Relaxed structures: Pm-3m TiTc(111) on Fm-3m Cu(111)

1 cell of TiTc(111) on 3 of Cu(111), with [1-10] along [1-21]; the film is strained by +0.1% and +0.1% in the plane and +0.0% along its normal. The learned potential PET-MAD placed the film on the substrate, for up to three pairs of terminations. DFT then relaxed up to 6 Å on each side of the interface, with the rest of the substrate held and the rest of the film rigid, and the same atoms of each slab alone.

The interface (18 Cu, 7 Tc and 7 Ti atoms), relaxed in r2SCAN+rVV10:
32
Lattice="0 4.3716 0 -3.7859 -2.1858 0 0 0 38.4" pbc="T T F"
Cu -3.785 0.724 7.593
Cu -1.261 0.724 7.593
Cu -2.523 2.909 7.593
Cu -2.524 1.452 9.62
Cu 0 1.452 9.62
Cu -1.262 3.638 9.62
Cu -2.519 0.002 11.653
Cu -3.781 2.188 11.653
Cu -1.257 2.188 11.653
Cu -2.524 -1.452 13.702
Cu -1.265 0.726 13.696
Cu -0.002 2.923 13.703
Cu -2.522 1.478 15.737
Cu -0.041 1.465 15.73
Cu -1.266 3.628 15.763
Cu -2.588 0.014 17.692
Cu -3.756 2.198 17.762
Cu -1.238 2.204 18.086
Tc -1.484 0.066 19.849
Ti -2.801 2.244 20.374
Tc -0.306 2.243 21.102
Ti -1.558 0.057 22.268
Tc -2.821 2.241 23.048
Ti -0.291 2.245 23.962
Tc -1.553 0.055 24.843
Ti -2.815 2.241 25.735
Tc -0.291 2.242 26.614
Ti -1.556 0.057 27.473
Tc -2.817 2.243 28.399
Ti -0.292 2.244 29.267
Tc -1.554 0.056 30.064
Ti -2.819 2.239 30.865

The strained slab of Pm-3m TiTc(111) alone (7 Tc and 7 Ti atoms), relaxed in r2SCAN+rVV10:
14
Lattice="0 4.3716 0 -3.7859 -2.1858 0 0 0 25.6" pbc="T T F"
Tc -1.576 0.039 7.296
Ti -2.837 2.227 7.954
Tc -0.311 2.232 8.592
Ti -1.574 0.044 9.68
Tc -2.838 2.226 10.512
Ti -0.309 2.236 11.429
Tc -1.573 0.046 12.301
Ti -2.835 2.232 13.193
Tc -0.311 2.233 14.072
Ti -1.576 0.048 14.932
Tc -2.837 2.234 15.857
Ti -0.312 2.234 16.726
Tc -1.574 0.046 17.522
Ti -2.839 2.229 18.323

The interface (18 Cu, 7 Tc and 7 Ti atoms), relaxed in r2SCAN+rVV10:
32
Lattice="0 4.3716 0 -3.7859 -2.1858 0 0 0 38.4" pbc="T T F"
Cu -3.785 0.724 7.553
Cu -1.261 0.724 7.553
Cu -2.523 2.909 7.553
Cu -2.524 1.452 9.581
Cu 0 1.452 9.581
Cu -1.262 3.638 9.581
Cu -2.519 0.002 11.613
Cu -3.781 2.188 11.613
Cu -1.257 2.188 11.613
Cu -2.528 -1.454 13.661
Cu -3.779 0.737 13.664
Cu -1.255 0.732 13.659
Cu -3.779 -0.67 15.719
Cu -1.305 -0.743 15.688
Cu -2.474 1.434 15.708
Cu -0.012 4.351 17.511
Cu -1.256 2.238 17.9
Cu -2.501 0.142 18.69
Ti -3.752 -1.958 19.864
Tc -1.234 2.401 20.484
Ti -2.498 0.211 21.463
Tc -3.765 -1.981 22.32
Ti -1.24 2.392 23.235
Tc -2.507 0.201 24.1
Ti -3.774 -1.993 24.988
Tc -1.25 2.378 25.879
Ti -2.516 0.193 26.773
Tc -3.776 -1.993 27.66
Ti -1.254 2.379 28.493
Tc -2.516 0.193 29.569
Ti -3.778 -1.994 30.238
Tc -1.26 2.373 30.906

The strained slab of Pm-3m TiTc(111) alone (7 Tc and 7 Ti atoms), relaxed in r2SCAN+rVV10:
14
Lattice="0 4.3716 0 -3.7859 -2.1858 0 0 0 25.6" pbc="T T F"
Ti -3.76 -1.932 7.281
Tc -1.24 2.432 8.031
Ti -2.503 0.245 8.885
Tc -3.77 -1.95 9.721
Ti -1.247 2.421 10.636
Tc -2.512 0.23 11.523
Ti -3.78 -1.964 12.404
Tc -1.256 2.408 13.296
Ti -2.521 0.222 14.189
Tc -3.781 -1.963 15.076
Ti -1.259 2.408 15.909
Tc -2.521 0.223 16.985
Ti -3.783 -1.965 17.654
Tc -1.265 2.402 18.322
